Relaxed structures from a DFT study of Te on Si's site at the quadruple Shockley stacking fault (4,4) on (0001) in SiC (P63mc); 4H polytype

They can include metastable forms, forms that only their symmetry keeps from distorting, and reference structures, such as a clean host or a free molecule. Many lattices were held, and may come from another functional. Learned potentials proposed many of the starting structures, and made any amorphous part.

A periodic cell with the fault and a point defect at one site (144 C, 143 Si and 1 Te atoms), relaxed in r2SCAN:
288
Lattice="9.2277 -5.3276 0 0 10.6552 0 0 0 30.1986" pbc="T T T"
Si 7.673 -2.673 -0.002
Si 7.675 2.661 -0.001
Si 6.142 5.316 -0.001
Si 1.522 7.981 -0.002
C 3.132 -0.274 1.753
C 1.329 2.849 1.753
C 7.651 -2.674 1.894
C 6.145 -0.012 1.89
C 9.187 0.032 1.894
C 4.598 2.655 1.902
C 7.663 2.668 1.897
C 3.063 5.328 1.89
C 6.142 5.302 1.897
C 9.225 5.326 1.875
C 4.621 7.94 1.894
C 1.51 7.963 1.894
Si 9.193 -3.552 2.521
Si 4.658 -0.96 2.513
Si 7.681 -0.895 2.522
Si 6.142 1.756 2.537
Si 9.198 1.784 2.525
Si 4.592 4.442 2.537
Si 7.685 4.437 2.521
Si 1.498 4.514 2.513
Si 3.066 7.1 2.522
Si 6.144 7.074 2.525
Si 1.52 9.737 2.521
Te 2.796 1.614 2.648
C 6.161 -3.55 4.414
C 1.559 -0.889 4.417
C 4.623 -0.88 4.412
C 7.697 -0.883 4.413
C 0.01 1.794 4.417
C 6.17 1.779 4.423
C 1.55 4.444 4.412
C 7.703 4.447 4.413
C 4.626 4.454 4.423
C 0.007 7.11 4.414
C 3.084 7.107 4.413
C 3.167 1.829 4.714
Si 6.165 -1.776 5.05
Si 1.545 6.227 5.049
Si 7.701 -4.43 5.051
Si 3.088 -1.775 5.054
Si 1.539 0.889 5.07
Si 4.681 0.881 5.124
Si 7.707 0.892 5.05
Si 0.007 3.561 5.054
Si 3.104 3.613 5.124
Si 6.163 3.558 5.055
Si 4.626 6.228 5.05
Si 0.014 8.884 5.051
C 7.701 -4.435 6.944
C 3.09 -1.768 6.948
C 6.166 -1.774 6.944
C 7.704 0.894 6.944
C 0.014 3.56 6.948
C 6.159 3.556 6.949
C 1.547 6.227 6.944
C 4.626 6.225 6.944
C 0.01 8.887 6.944
C 1.541 0.89 6.966
C 4.649 0.875 6.995
C 3.082 3.588 6.995
Si 6.165 -3.547 7.57
Si 1.547 -0.883 7.578
Si 4.631 -0.895 7.592
Si 7.701 -0.882 7.571
Si 0.009 1.781 7.578
Si 3.089 1.783 7.575
Si 6.173 1.78 7.589
Si 7.7 4.445 7.571
Si 1.54 4.458 7.592
Si 4.628 4.456 7.589
Si 0.011 7.112 7.57
Si 3.086 7.111 7.571
C 6.161 -3.548 9.458
C 1.547 -0.886 9.462
C 4.623 -0.891 9.471
C 7.697 -0.882 9.458
C 0.006 1.783 9.462
C 3.086 1.781 9.463
C 6.165 1.783 9.469
C 1.54 4.449 9.471
C 4.627 4.448 9.469
C 7.699 4.445 9.458
C 0.008 7.109 9.458
C 3.084 7.106 9.458
Si 4.622 -2.664 10.09
Si 7.697 -2.658 10.086
Si 0.009 0.005 10.085
Si 3.084 0.004 10.088
Si 6.16 0.004 10.089
Si 1.545 2.669 10.088
Si 4.624 2.669 10.089
Si 7.701 2.671 10.089
Si 0.004 5.335 10.09
Si 3.083 5.333 10.089
Si 6.163 5.333 10.089
Si 1.547 7.995 10.086
C 4.62 -2.663 11.974
C 7.695 -2.66 11.971
C 0.006 0.004 11.971
C 3.082 0.003 11.973
C 6.158 0.003 11.973
C 1.544 2.667 11.973
C 4.621 2.667 11.973
C 7.698 2.668 11.973
C 0.004 5.333 11.974
C 3.082 5.331 11.973
C 6.16 5.332 11.974
C 1.544 7.994 11.971
Si 7.696 -4.436 12.597
Si 3.082 -1.774 12.596
Si 6.157 -1.773 12.597
Si 1.544 0.891 12.596
Si 4.619 0.891 12.597
Si 7.695 0.892 12.598
Si 0.005 3.556 12.596
Si 3.081 3.555 12.597
Si 6.158 3.555 12.597
Si 1.543 6.219 12.597
Si 4.62 6.217 12.598
Si 0.007 8.883 12.596
C 7.694 -4.438 14.481
C 3.079 -1.774 14.481
C 6.155 -1.774 14.481
C 1.541 0.89 14.481
C 4.617 0.89 14.481
C 7.693 0.89 14.482
C 0.003 3.554 14.481
C 3.079 3.554 14.481
C 6.156 3.554 14.481
C 1.541 6.217 14.481
C 4.618 6.217 14.482
C 0.004 8.882 14.481
Si 6.155 -3.55 15.11
Si 1.541 -0.886 15.11
Si 4.617 -0.886 15.11
Si 7.693 -0.886 15.11
Si 0.003 1.778 15.11
Si 3.079 1.777 15.11
Si 6.155 1.778 15.11
Si 1.541 4.441 15.11
Si 4.617 4.441 15.11
Si 7.693 4.442 15.11
Si 0.003 7.105 15.11
Si 3.079 7.105 15.11
C 6.153 -3.551 17
C 1.539 -0.887 17
C 4.615 -0.887 17
C 7.691 -0.887 17
C 0.001 1.776 17
C 3.077 1.776 17
C 6.153 1.776 17
C 1.539 4.44 17
C 4.615 4.44 17
C 7.691 4.44 17
C 0.001 7.104 17
C 3.077 7.104 17
Si 7.691 -4.439 17.623
Si 3.077 -1.776 17.623
Si 6.153 -1.776 17.623
Si 1.539 0.888 17.623
Si 4.615 0.888 17.623
Si 7.691 0.888 17.623
Si 0.001 3.552 17.623
Si 3.077 3.552 17.623
Si 6.153 3.552 17.623
Si 1.539 6.216 17.623
Si 4.615 6.216 17.623
Si 0.001 8.88 17.623
C 6.151 -1.776 19.507
C 1.537 0.887 19.508
C 4.613 0.887 19.507
C 7.689 0.887 19.507
C -0.001 3.551 19.507
C 3.075 3.551 19.507
C 6.151 3.551 19.507
C 1.537 6.215 19.507
C 4.613 6.215 19.507
C 7.689 6.215 19.507
C -0.001 8.879 19.507
C 3.075 8.879 19.507
Si 7.689 -2.665 20.132
Si 3.075 -0.001 20.132
Si 6.151 -0.001 20.132
Si 1.537 2.663 20.132
Si 4.613 2.663 20.132
Si 7.688 2.663 20.132
Si -0.001 5.327 20.132
Si 3.075 5.327 20.132
Si 6.151 5.327 20.132
Si 9.227 5.327 20.132
Si 1.537 7.991 20.132
Si 4.613 7.991 20.132
C 7.687 -2.666 22.017
C 3.073 -0.002 22.018
C 6.149 -0.001 22.017
C 9.226 -0.002 22.016
C 1.535 2.662 22.018
C 4.611 2.662 22.018
C 7.686 2.662 22.017
C 3.074 5.326 22.017
C 6.149 5.325 22.016
C 9.225 5.326 22.018
C 1.535 7.989 22.017
C 4.611 7.99 22.017
Si 9.224 -3.554 22.641
Si 4.611 -0.89 22.642
Si 7.687 -0.889 22.641
Si 3.073 1.774 22.642
Si 6.149 1.774 22.642
Si 9.224 1.774 22.64
Si 1.535 4.438 22.642
Si 4.611 4.438 22.642
Si 7.686 4.437 22.641
Si 3.074 7.102 22.64
Si 6.148 7.101 22.64
Si 1.535 9.765 22.641
C 9.222 -3.555 24.526
C 4.611 -0.891 24.527
C 7.686 -0.89 24.524
C 3.071 1.773 24.527
C 6.147 1.773 24.528
C 9.22 1.773 24.524
C 1.534 4.438 24.527
C 4.609 4.436 24.528
C 7.683 4.435 24.525
C 3.072 7.101 24.524
C 6.145 7.098 24.524
C 1.532 9.763 24.526
Si 6.151 -1.783 25.151
Si 9.222 -1.778 25.154
Si 1.532 0.884 25.155
Si 4.609 0.886 25.157
Si 7.683 0.884 25.158
Si 3.072 3.548 25.157
Si 6.146 3.548 25.159
Si 9.219 3.547 25.153
Si 1.532 6.218 25.151
Si 4.608 6.211 25.158
Si 7.682 6.21 25.153
Si 3.071 8.875 25.154
C 6.154 -1.788 27.038
C 9.222 -1.778 27.043
C 1.529 0.882 27.045
C 4.606 0.883 27.049
C 3.068 3.547 27.049
C 9.214 3.545 27.042
C 1.529 6.223 27.038
C 7.678 6.207 27.041
C 3.071 8.875 27.043
C 7.68 0.882 27.052
C 6.142 3.546 27.052
C 4.604 6.209 27.052
Si 9.212 -3.559 27.659
Si 4.621 -0.9 27.652
Si 7.685 -0.896 27.673
Si 3.065 1.769 27.671
Si 6.142 1.771 27.677
Si 9.216 1.774 27.672
Si 4.605 4.433 27.677
Si 7.68 4.434 27.672
Si 1.531 4.452 27.652
Si 3.067 7.102 27.673
Si 6.145 7.094 27.672
Si 1.524 9.757 27.659
C 9.202 -3.561 29.536
C 4.632 -0.908 29.522
C 1.529 4.465 29.522
C 1.517 9.749 29.537
C 7.684 -0.896 29.563
C 3.048 1.76 29.572
C 6.136 1.77 29.568
C 9.21 1.774 29.559
C 4.601 4.428 29.568
C 7.678 4.433 29.559
C 3.066 7.102 29.562
C 6.141 7.089 29.559
Si 3.08 -0.061 30.121
Si 1.488 2.698 30.121
Si 6.145 -0.01 30.189
Si 9.215 0.002 30.192
Si 4.589 2.65 30.192
Si 3.064 5.327 30.189
Si 9.219 5.322 30.181
Si 4.609 7.98 30.192

A periodic cell with the fault and a point defect at one site (144 C, 143 Si and 1 Te atoms), relaxed in r2SCAN:
288
Lattice="9.2277 -5.3276 0 0 10.6552 0 0 0 30.1986" pbc="T T T"
Si 4.617 -2.663 0.005
Si 3.084 -0.001 -0.001
Si 6.151 0.026 0.005
Si 1.541 2.672 -0.001
Si 7.701 2.668 0.016
Si 0.003 5.33 0.005
Si 3.098 5.314 0.005
Si 6.161 5.335 0.016
Te 0.316 0.183 0.109
C 7.68 -2.665 1.896
C 3.059 -0.02 1.904
C 6.14 -0.002 1.904
C 9.219 -0.002 1.904
C 1.512 2.659 1.904
C 4.6 2.656 1.898
C 7.678 2.657 1.915
C 3.068 5.319 1.904
C 6.141 5.321 1.915
C 1.532 7.983 1.896
C 4.607 7.984 1.903
C 9.17 5.294 2.166
Si 4.606 -0.898 2.532
Si 7.68 -0.886 2.53
Si 3.057 1.765 2.52
Si 6.135 1.767 2.532
Si 9.219 1.77 2.533
Si 1.526 4.438 2.532
Si 4.598 4.429 2.532
Si 3.072 7.094 2.53
Si 6.143 7.099 2.533
Si 9.205 -3.524 2.602
Si 7.625 4.402 2.603
Si 1.551 9.733 2.601
C 4.605 -0.898 4.423
C 7.679 -0.891 4.42
C 3.06 1.767 4.415
C 6.136 1.769 4.423
C 9.218 1.771 4.422
C 1.525 4.436 4.423
C 4.6 4.429 4.423
C 3.068 7.096 4.421
C 6.143 7.097 4.422
C 9.211 -3.544 4.464
C 7.654 4.419 4.474
C 1.536 9.749 4.464
Si 6.143 -1.781 5.055
Si 9.216 -1.768 5.072
Si 1.53 0.883 5.068
Si 4.6 0.879 5.052
Si 7.676 0.884 5.054
Si 3.061 3.545 5.052
Si 6.124 3.536 5.08
Si 9.21 3.539 5.074
Si 1.529 6.211 5.055
Si 4.604 6.206 5.054
Si 7.67 6.207 5.073
Si 3.077 8.865 5.072
C 6.144 -1.781 6.948
C 4.602 0.88 6.946
C 7.679 0.884 6.947
C 3.063 3.545 6.946
C 1.529 6.211 6.948
C 4.605 6.208 6.947
C 9.217 -1.775 6.957
C 1.528 0.882 6.954
C 6.132 3.541 6.964
C 9.216 3.544 6.959
C 7.677 6.21 6.959
C 3.071 8.87 6.957
Si 9.217 -3.555 7.576
Si 4.607 -0.894 7.575
Si 7.679 -0.89 7.576
Si 3.067 1.771 7.574
Si 6.139 1.767 7.577
Si 9.218 1.769 7.576
Si 1.529 4.437 7.575
Si 4.6 4.433 7.577
Si 7.676 4.432 7.579
Si 3.068 7.096 7.576
Si 6.141 7.099 7.576
Si 1.53 9.76 7.576
C 9.221 -3.555 9.459
C 4.608 -0.891 9.459
C 7.681 -0.891 9.46
C 3.069 1.772 9.458
C 6.144 1.77 9.46
C 9.22 1.771 9.459
C 1.532 4.437 9.459
C 4.604 4.437 9.46
C 7.681 4.435 9.462
C 3.069 7.098 9.46
C 6.143 7.1 9.459
C 1.531 9.763 9.459
Si 7.683 -2.667 10.084
Si 3.07 -0.003 10.084
Si 6.145 -0.004 10.087
Si 9.221 -0.004 10.085
Si 1.532 2.661 10.084
Si 4.607 2.66 10.085
Si 7.683 2.659 10.085
Si 3.069 5.324 10.087
Si 6.144 5.324 10.085
Si 9.221 5.324 10.085
Si 1.531 7.987 10.085
Si 4.607 7.988 10.085
C 7.686 -2.666 11.969
C 3.072 -0.002 11.969
C 6.148 -0.002 11.97
C 9.224 -0.002 11.969
C 1.534 2.662 11.969
C 4.61 2.662 11.969
C 7.686 2.662 11.969
C 3.072 5.326 11.97
C 6.148 5.326 11.969
C 9.224 5.326 11.969
C 1.534 7.99 11.969
C 4.61 7.99 11.969
Si 6.148 -1.778 12.594
Si 9.224 -1.777 12.594
Si 1.535 0.887 12.594
Si 4.61 0.887 12.594
Si 7.686 0.886 12.594
Si 3.072 3.55 12.594
Si 6.148 3.55 12.594
Si 9.224 3.55 12.594
Si 1.534 6.214 12.594
Si 4.61 6.214 12.595
Si 7.686 6.214 12.594
Si 3.072 8.878 12.594
C 7.689 -4.44 14.477
C 3.075 -1.776 14.477
C 6.151 -1.776 14.478
C 9.227 -1.776 14.477
C 1.537 0.888 14.477
C 4.613 0.888 14.477
C 7.689 0.888 14.478
C 3.075 3.552 14.477
C 6.151 3.552 14.477
C 9.227 3.552 14.477
C 1.537 6.216 14.478
C 4.613 6.216 14.478
Si 6.152 -3.551 15.107
Si 1.537 -0.888 15.107
Si 4.613 -0.888 15.107
Si 7.689 -0.888 15.107
Si -0.001 1.776 15.107
Si 3.075 1.776 15.107
Si 6.151 1.776 15.107
Si 1.537 4.44 15.107
Si 4.613 4.44 15.107
Si 7.689 4.44 15.107
Si 0 7.104 15.107
Si 3.075 7.104 15.107
C 6.154 -3.55 16.996
C 1.54 -0.886 16.997
C 4.615 -0.887 16.997
C 7.692 -0.886 16.997
C 0.002 1.777 16.997
C 3.077 1.777 16.997
C 6.153 1.777 16.997
C 1.54 4.441 16.997
C 4.615 4.441 16.997
C 7.691 4.441 16.997
C 0.002 7.105 16.996
C 3.078 7.105 16.997
Si 7.692 -4.438 17.621
Si 3.078 -1.774 17.62
Si 6.154 -1.774 17.62
Si 1.54 0.89 17.621
Si 4.616 0.89 17.62
Si 7.692 0.89 17.619
Si 0.002 3.553 17.62
Si 3.078 3.553 17.62
Si 6.154 3.553 17.62
Si 1.54 6.217 17.62
Si 4.616 6.217 17.619
Si 0.002 8.881 17.621
C 7.694 -4.437 19.505
C 3.08 -1.773 19.504
C 6.156 -1.773 19.504
C 1.542 0.891 19.505
C 4.618 0.891 19.504
C 7.695 0.891 19.502
C 0.004 3.554 19.504
C 3.08 3.554 19.504
C 6.156 3.554 19.505
C 1.543 6.218 19.504
C 4.619 6.219 19.503
C 0.004 8.882 19.505
Si 4.619 -2.661 20.129
Si 7.694 -2.661 20.13
Si 0.005 0.003 20.13
Si 3.081 0.003 20.13
Si 6.157 0.004 20.127
Si 1.543 2.667 20.13
Si 4.618 2.667 20.131
Si 7.694 2.666 20.13
Si 0.005 5.331 20.129
Si 3.082 5.33 20.127
Si 6.156 5.331 20.13
Si 1.543 7.995 20.13
C 4.622 -2.658 22.013
C 7.696 -2.659 22.015
C 0.007 0.004 22.016
C 3.084 0.005 22.015
C 6.16 0.008 22.01
C 1.546 2.668 22.015
C 4.621 2.668 22.016
C 7.697 2.668 22.015
C 0.008 5.332 22.013
C 3.087 5.331 22.01
C 6.159 5.332 22.015
C 1.546 7.995 22.015
Si 6.158 -3.546 22.639
Si 1.546 -0.884 22.639
Si 4.626 -0.881 22.635
Si 7.696 -0.88 22.636
Si 0.008 1.781 22.639
Si 3.084 1.781 22.642
Si 6.16 1.781 22.642
Si 1.55 4.447 22.635
Si 4.622 4.444 22.642
Si 7.696 4.444 22.638
Si 0.008 7.107 22.639
Si 3.085 7.105 22.636
C 6.16 -3.545 24.524
C 1.552 -0.885 24.525
C 4.633 -0.878 24.515
C 7.697 -0.876 24.518
C 0.009 1.787 24.525
C 3.086 1.782 24.529
C 6.162 1.783 24.528
C 4.625 4.445 24.528
C 7.699 4.445 24.521
C 1.556 4.452 24.515
C 0.01 7.107 24.524
C 3.09 7.104 24.518
Si 7.695 -4.435 25.147
Si 3.105 -1.777 25.135
Si 0.014 3.578 25.135
Si 0.007 8.882 25.147
Si 6.166 -1.769 25.156
Si 1.549 0.894 25.154
Si 4.626 0.893 25.159
Si 7.699 0.896 25.159
Si 3.087 3.56 25.159
Si 6.163 3.558 25.161
Si 1.551 6.225 25.156
Si 4.625 6.219 25.159
C 7.693 -4.433 27.036
C 3.124 -1.785 27.01
C 0.016 3.598 27.01
C 0.007 8.879 27.036
C 6.171 -1.77 27.051
C 1.54 0.889 27.053
C 4.626 0.893 27.053
C 7.697 0.901 27.052
C 3.087 3.56 27.053
C 6.168 3.561 27.056
C 1.553 6.229 27.051
C 4.628 6.216 27.052
Si 9.212 -3.498 27.595
Si 1.576 9.727 27.595
Si 6.162 -3.545 27.68
Si 4.634 -0.884 27.678
Si 7.701 -0.872 27.676
Si 3.087 1.782 27.675
Si 6.162 1.786 27.684
Si 4.628 4.443 27.683
Si 1.552 4.455 27.678
Si 7.711 4.452 27.672
Si 0.011 7.109 27.68
Si 3.096 7.105 27.676
C 9.139 -3.29 29.418
C 1.72 9.56 29.418
C 6.148 -3.547 29.572
C 4.639 -0.884 29.57
C 7.677 -0.835 29.57
C 3.084 1.781 29.553
C 6.158 1.794 29.574
C 4.633 4.436 29.574
C 7.691 4.441 29.566
C 1.554 4.459 29.57
C 0.002 7.098 29.572
C 3.114 7.066 29.57
Si 7.633 -2.591 30.186
Si 4.619 2.667 30.195
Si 1.572 7.907 30.186

A periodic cell with the fault and a point defect at one site (144 C, 143 Si and 1 Te atoms), relaxed in r2SCAN:
288
Lattice="9.2277 -5.3276 0 0 10.6552 0 0 0 30.1986" pbc="T T T"
Si 7.652 -2.587 0.031
Si 3.159 -0.008 0.03
Si 6.15 0 0.003
Si 9.226 0.003 0.008
Si 7.64 2.594 0.03
Si 1.572 2.74 0.031
Si 4.608 2.661 0.008
Si 3.075 5.327 0.003
Si 6.066 5.32 0.03
Si 1.585 7.921 0.03
Si 4.615 7.989 0.009
C 7.678 -2.655 1.912
C 3.087 0.004 1.912
C 6.15 0 1.904
C 9.226 -0.003 1.905
C 1.546 2.673 1.912
C 4.615 2.665 1.905
C 7.685 2.651 1.912
C 3.074 5.327 1.904
C 6.138 5.331 1.912
C 9.226 5.327 1.91
C 1.539 7.978 1.912
C 4.609 7.993 1.905
Si 9.226 -3.54 2.517
Si 4.618 -0.89 2.536
Si 7.686 -0.881 2.536
Si 3.08 1.779 2.535
Si 6.145 1.771 2.536
Si 9.226 1.769 2.536
Si 1.538 4.446 2.536
Si 4.606 4.438 2.536
Si 7.677 4.433 2.517
Si 3.079 7.098 2.536
Si 6.144 7.107 2.536
Si 1.547 9.761 2.517
C 9.226 -3.552 4.407
C 4.614 -0.889 4.42
C 7.688 -0.886 4.42
C 3.075 1.776 4.419
C 6.148 1.774 4.42
C 9.226 1.774 4.419
C 1.537 4.442 4.42
C 4.61 4.439 4.42
C 7.688 4.439 4.408
C 3.076 7.102 4.42
C 6.149 7.104 4.419
C 1.536 9.767 4.407
Si 7.688 -4.44 5.043
Si 3.075 -1.776 5.047
Si 9.226 -1.775 5.047
Si 1.536 0.888 5.043
Si 6.149 3.551 5.047
Si 9.226 3.552 5.043
Si 6.151 -1.776 5.052
Si 4.612 0.887 5.052
Si 7.688 0.889 5.052
Si 3.073 3.551 5.052
Si 1.537 6.216 5.052
Si 4.612 6.215 5.052
C 3.074 -1.776 6.939
C 6.15 -1.776 6.942
C 9.226 -1.777 6.939
C 1.536 0.887 6.936
C 4.612 0.887 6.941
C 7.688 0.888 6.941
C 3.074 3.551 6.941
C 6.151 3.552 6.939
C 9.226 3.552 6.936
C 1.536 6.216 6.941
C 4.612 6.215 6.941
C 7.689 6.215 6.936
Si 9.226 -3.553 7.563
Si 4.612 -0.888 7.566
Si 7.688 -0.888 7.566
Si 3.073 1.775 7.565
Si 6.15 1.776 7.565
Si 9.226 1.776 7.564
Si 1.536 4.439 7.566
Si 4.612 4.439 7.565
Si 7.688 4.44 7.563
Si 3.074 7.104 7.565
Si 6.151 7.103 7.565
Si 1.536 9.767 7.563
C 9.226 -3.553 9.449
C 3.074 1.775 9.45
C 9.226 1.776 9.45
C 7.688 4.439 9.449
C 6.151 7.102 9.45
C 1.536 9.767 9.449
C 4.612 -0.889 9.451
C 7.688 -0.888 9.451
C 6.15 1.776 9.45
C 1.536 4.439 9.451
C 4.612 4.439 9.45
C 3.074 7.103 9.451
Si 7.688 -2.665 10.077
Si 3.074 -0.001 10.077
Si 6.15 0 10.077
Si 9.226 0 10.077
Si 1.536 2.663 10.077
Si 4.612 2.663 10.077
Si 7.688 2.664 10.077
Si 3.074 5.327 10.077
Si 6.15 5.327 10.077
Si 9.226 5.327 10.077
Si 1.536 7.991 10.077
Si 4.613 7.991 10.077
C 7.689 -2.665 11.963
C 3.074 -0.001 11.963
C 6.15 -0.001 11.963
C 9.226 0 11.963
C 1.536 2.663 11.963
C 4.612 2.663 11.963
C 7.688 2.663 11.963
C 3.074 5.327 11.963
C 6.151 5.327 11.963
C 9.226 5.327 11.963
C 1.537 7.991 11.963
C 4.613 7.99 11.963
Si 6.151 -1.777 12.59
Si 9.226 -1.777 12.59
Si 1.537 0.887 12.589
Si 4.612 0.887 12.59
Si 7.688 0.887 12.59
Si 3.074 3.551 12.59
Si 6.15 3.551 12.59
Si 9.226 3.551 12.589
Si 1.537 6.215 12.59
Si 4.612 6.215 12.59
Si 7.689 6.215 12.589
Si 3.075 8.878 12.59
C 6.151 -1.777 14.475
C 9.226 -1.777 14.475
C 1.537 0.887 14.475
C 4.612 0.887 14.475
C 7.689 0.887 14.475
C 3.074 3.551 14.475
C 6.151 3.551 14.475
C 9.227 3.551 14.475
C 1.537 6.215 14.475
C 4.613 6.214 14.475
C 7.689 6.214 14.475
C 3.075 8.878 14.475
Si 9.227 -3.553 15.107
Si 4.613 -0.889 15.106
Si 7.689 -0.889 15.106
Si 3.074 1.775 15.107
Si 6.15 1.775 15.106
Si 9.226 1.775 15.107
Si 1.537 4.439 15.106
Si 4.612 4.438 15.106
Si 7.689 4.439 15.107
Si 3.075 7.102 15.106
Si 6.151 7.102 15.107
Si 1.537 9.766 15.107
C 9.227 -3.553 16.998
C 4.613 -0.889 16.998
C 7.689 -0.889 16.998
C 3.074 1.774 16.998
C 6.15 1.775 16.998
C 9.227 1.775 16.998
C 1.537 4.439 16.998
C 4.613 4.438 16.998
C 7.689 4.439 16.998
C 3.075 7.102 16.998
C 6.151 7.102 16.998
C 1.537 9.766 16.998
Si 6.151 -1.777 17.623
Si 9.227 -1.777 17.623
Si 1.536 0.887 17.624
Si 4.612 0.887 17.623
Si 7.689 0.887 17.623
Si 3.074 3.55 17.623
Si 6.151 3.551 17.623
Si 9.227 3.551 17.624
Si 1.537 6.215 17.623
Si 4.613 6.214 17.623
Si 7.689 6.214 17.624
Si 3.075 8.878 17.623
C 6.151 -1.777 19.508
C 9.227 -1.777 19.509
C 1.536 0.887 19.51
C 4.612 0.887 19.508
C 7.689 0.887 19.508
C 3.074 3.55 19.508
C 6.151 3.551 19.509
C 9.227 3.551 19.51
C 1.537 6.215 19.508
C 4.613 6.214 19.508
C 7.689 6.214 19.51
C 3.075 8.878 19.509
Si 7.689 -2.665 20.137
Si 3.074 -0.001 20.137
Si 6.151 -0.001 20.134
Si 1.536 2.663 20.137
Si 4.613 2.663 20.135
Si 7.689 2.663 20.137
Si -0.001 5.327 20.135
Si 3.075 5.327 20.134
Si 6.151 5.326 20.137
Si 9.227 5.326 20.139
Si 1.537 7.991 20.137
Si 4.613 7.99 20.135
C 7.689 -2.665 22.024
C 3.074 -0.001 22.023
C 6.151 -0.001 22.019
C 9.227 -0.001 22.02
C 1.536 2.663 22.023
C 4.613 2.663 22.02
C 7.689 2.664 22.023
C 3.075 5.327 22.019
C 6.151 5.326 22.023
C 9.227 5.327 22.027
C 1.537 7.991 22.023
C 4.613 7.991 22.02
Si 4.614 -0.889 22.647
Si 7.688 -0.888 22.647
Si 3.075 1.775 22.648
Si 6.15 1.774 22.647
Si 9.227 1.774 22.648
Si 1.538 4.44 22.647
Si 4.612 4.439 22.647
Si 3.076 7.101 22.647
Si 6.15 7.103 22.648
Si 9.227 -3.553 22.654
Si 7.689 4.439 22.654
Si 1.537 9.766 22.654
C 9.226 -3.551 24.543
C 4.616 -0.889 24.531
C 7.687 -0.886 24.531
C 3.076 1.776 24.532
C 6.149 1.772 24.531
C 9.226 1.774 24.532
C 1.538 4.442 24.531
C 4.61 4.439 24.531
C 7.687 4.438 24.543
C 3.076 7.1 24.531
C 6.15 7.103 24.532
C 1.538 9.766 24.543
Si 6.153 -1.777 25.165
Si 9.226 -1.767 25.163
Si 1.541 0.89 25.172
Si 4.611 0.886 25.165
Si 7.688 0.889 25.165
Si 6.142 3.546 25.162
Si 9.227 3.546 25.172
Si 3.073 3.551 25.166
Si 1.537 6.217 25.165
Si 4.614 6.213 25.165
Si 7.684 6.218 25.172
Si 3.083 8.874 25.163
C 9.226 -1.757 27.045
C 6.133 3.542 27.045
C 3.091 8.869 27.045
C 6.156 -1.776 27.06
C 1.549 0.895 27.068
C 4.609 0.883 27.06
C 7.686 0.893 27.06
C 9.226 3.537 27.068
C 3.069 3.551 27.06
C 1.539 6.22 27.059
C 4.616 6.211 27.06
C 7.676 6.222 27.068
Si 6.147 -3.55 27.687
Si 9.226 -3.537 27.67
Si 4.62 -0.892 27.682
Si 7.687 -0.879 27.682
Si 3.078 1.778 27.687
Si 6.143 1.771 27.682
Si 9.226 1.771 27.687
Si 1.537 4.448 27.682
Si 4.605 4.435 27.682
Si 7.675 4.432 27.669
Si 3.082 7.098 27.682
Si 1.549 9.759 27.669
C 9.225 -3.251 29.566
C 4.655 -0.9 29.57
C 7.677 -0.845 29.57
C 6.119 1.745 29.57
C 3.065 1.77 29.583
C 9.226 1.786 29.583
C 7.429 4.29 29.566
C 4.571 4.428 29.57
C 1.548 4.482 29.57
C 3.106 7.072 29.57
C 6.159 7.098 29.583
C 1.796 9.616 29.566
Te 9.227 -5.328 29.846
